Relaxed surfaces of YHgCd2 (Cmcm)

Miller indices refer to the conventional cell with roughly a = 6.4 Å, b = 12.1 Å, c = 4.9 Å. A slab's termination, or an adsorbate's site, needn't be the most stable one. Unless it was free, the lattice is the bulk crystal's, which may come from another functional.

A (010) slab (8 Cd, 4 Hg and 4 Y atoms), relaxed in RPBE:
16
Lattice="5.0257 0 0 0 6.507 0 0 0 25.7219" pbc="T T F"
Cd 3.769 1.715 7.659
Cd 3.769 4.792 7.659
Hg 1.256 0 8.554
Y 1.256 3.254 9.109
Y 3.769 0 10.436
Hg 3.769 3.254 10.931
Cd 1.256 1.547 12.011
Cd 1.256 4.96 12.011
Cd 3.769 1.547 13.711
Cd 3.769 4.96 13.711
Hg 1.256 3.254 14.791
Y 1.256 0 15.286
Y 3.769 3.254 16.613
Hg 3.769 0 17.168
Cd 1.256 1.715 18.063
Cd 1.256 4.792 18.063

A (010) slab with H added as an adsorbate (8 Cd, 1 H, 4 Hg and 4 Y atoms), relaxed in RPBE with the first 10 atoms held:
17
Lattice="5.0257 0 0 0 6.507 0 0 0 25.7219" pbc="T T F"
Cd 3.769 1.715 6.409
Cd 3.769 4.792 6.409
Hg 1.256 0 7.304
Y 1.256 3.254 7.859
Y 3.769 0 9.186
Hg 3.769 3.254 9.681
Cd 1.256 1.547 10.761
Cd 1.256 4.96 10.761
Cd 3.769 1.547 12.461
Cd 3.769 4.96 12.461
Hg 1.283 3.253 13.497
Y 1.242 0 14.039
Y 3.842 3.246 15.374
Hg 3.8 6.501 15.865
Cd 1.272 1.67 16.765
Cd 1.273 4.821 16.757
H 4.897 3.251 17.32

A (010) slab with H added as an adsorbate (8 Cd, 1 H, 4 Hg and 4 Y atoms), relaxed in RPBE with the first 10 atoms held:
17
Lattice="5.0257 0 0 0 6.507 0 0 0 25.7219" pbc="T T F"
Cd 3.769 1.715 6.409
Cd 3.769 4.792 6.409
Hg 1.256 0 7.304
Y 1.256 3.254 7.859
Y 3.769 0 9.186
Hg 3.769 3.254 9.681
Cd 1.256 1.547 10.761
Cd 1.256 4.96 10.761
Cd 3.769 1.547 12.461
Cd 3.769 4.96 12.461
Hg 1.351 3.325 13.514
Y 1.178 0.068 14.117
Y 3.919 3.024 15.317
H 0.106 1.289 15.495
Hg 3.666 6.083 16.09
Cd 1.194 4.599 16.915
Cd 1.581 1.643 17.091

A (010) slab (12 Cd, 6 Hg and 6 Y atoms), relaxed in r2SCAN:
24
Lattice="4.8663 0 0 0 6.3422 0 0 0 31.6669" pbc="T T F"
Cd 3.65 1.658 7.719
Cd 3.65 4.684 7.719
Hg 1.217 0 8.514
Y 1.217 3.171 9.107
Y 3.65 0 10.442
Hg 3.65 3.171 10.975
Cd 1.217 1.511 11.966
Cd 1.217 4.831 11.966
Cd 3.65 1.517 13.63
Cd 3.65 4.826 13.63
Hg 1.217 3.171 14.633
Y 1.217 0 15.146
Y 3.65 3.171 16.521
Hg 3.65 0 17.034
Cd 1.217 1.654 18.037
Cd 1.217 4.688 18.037
Cd 3.65 1.66 19.701
Cd 3.65 4.682 19.701
Hg 1.217 0 20.692
Y 1.217 3.171 21.225
Y 3.65 0 22.56
Hg 3.65 3.171 23.153
Cd 1.217 1.513 23.948
Cd 1.217 4.829 23.948

A (110) slab (12 Cd, 6 Hg and 6 Y atoms), relaxed in r2SCAN:
24
Lattice="4.8663 0 0 0 6.7964 0 0 0 30.4015" pbc="T T F"
Hg 1.217 6.52 7.73
Cd 1.217 3.067 7.784
Cd 3.65 1.527 8.278
Y 3.65 4.924 8.612
Y 1.217 1.07 10.449
Cd 1.217 4.507 10.659
Cd 3.65 2.953 11.353
Hg 3.65 6.265 11.503
Hg 1.217 2.801 13.212
Cd 1.217 6.077 13.398
Cd 3.65 4.566 14.142
Y 3.65 1.224 14.221
Y 1.217 3.816 16.181
Cd 1.217 0.474 16.26
Cd 3.65 5.76 17.004
Hg 3.65 2.24 17.19
Hg 1.217 5.572 18.899
Cd 1.217 2.088 19.048
Cd 3.65 0.533 19.743
Y 3.65 3.97 19.953
Y 1.217 0.117 21.789
Cd 1.217 3.514 22.124
Cd 3.65 1.973 22.618
Hg 3.65 5.317 22.671

A (041) slab (20 Cd, 10 Hg and 10 Y atoms), relaxed in r2SCAN:
40
Lattice="6.3422 0 0 3.1711 11.4393 0 0 0 26.2153" pbc="T T F"
Hg 6.342 3.168 7.525
Hg 3.171 6.596 7.946
Cd 4.833 9.056 7.877
Cd 7.852 9.056 7.877
Cd 1.669 0.645 8
Cd 4.673 0.645 8
Y 3.171 3.537 8.088
Y 6.342 6.117 8.098
Hg 3.171 10.371 10.105
Y 6.342 2.041 10.413
Y 6.342 10.604 10.495
Cd 1.556 4.865 10.561
Cd 4.786 4.865 10.561
Cd 4.766 7.768 10.617
Cd 7.918 7.768 10.617
Hg 3.171 2.225 10.868
Hg 3.171 6.249 12.864
Cd 1.533 0.723 12.986
Cd 4.81 0.723 12.986
Y 3.171 9.313 13.048
Cd 1.533 3.632 13.229
Cd 4.81 3.632 13.229
Y 6.342 6.481 13.168
Hg 6.342 9.545 13.351
Hg 3.171 2.129 15.348
Cd 4.747 8.026 15.599
Cd 7.937 8.026 15.599
Y 3.171 5.19 15.721
Cd 4.727 10.929 15.654
Cd 7.957 10.929 15.654
Y 6.342 2.314 15.802
Hg 6.342 5.424 16.111
Y 3.171 0.818 18.128
Y 3.171 9.677 18.118
Cd 1.669 3.71 18.215
Cd 4.673 3.71 18.215
Cd 4.681 6.738 18.338
Cd 8.004 6.738 18.338
Hg 6.342 9.198 18.27
Hg 6.342 1.187 18.69

A (001) slab (12 Cd, 6 Hg and 6 Y atoms), relaxed in r2SCAN:
24
Lattice="6.3422 0 0 3.1711 6.0112 0 0 0 27.4658" pbc="T T F"
Cd 1.588 0.757 7.486
Cd 4.754 0.757 7.486
Hg 6.342 4.242 7.585
Y 3.171 3.703 7.753
Y 6.342 2.279 9.945
Hg 3.171 1.81 10.089
Cd 4.714 5.197 10.099
Cd 7.97 5.197 10.099
Cd 1.526 0.851 12.527
Cd 4.817 0.851 12.527
Y 3.171 3.717 12.489
Hg 6.342 4.117 12.503
Cd 4.697 5.16 14.939
Cd 7.988 5.16 14.939
Hg 3.171 1.895 14.963
Y 6.342 2.295 14.976
Cd 1.543 0.814 17.367
Cd 4.799 0.814 17.367
Hg 6.342 4.201 17.377
Y 3.171 3.732 17.521
Y 6.342 2.308 19.713
Hg 3.171 1.769 19.881
Cd 4.759 5.254 19.98
Cd 7.925 5.254 19.98
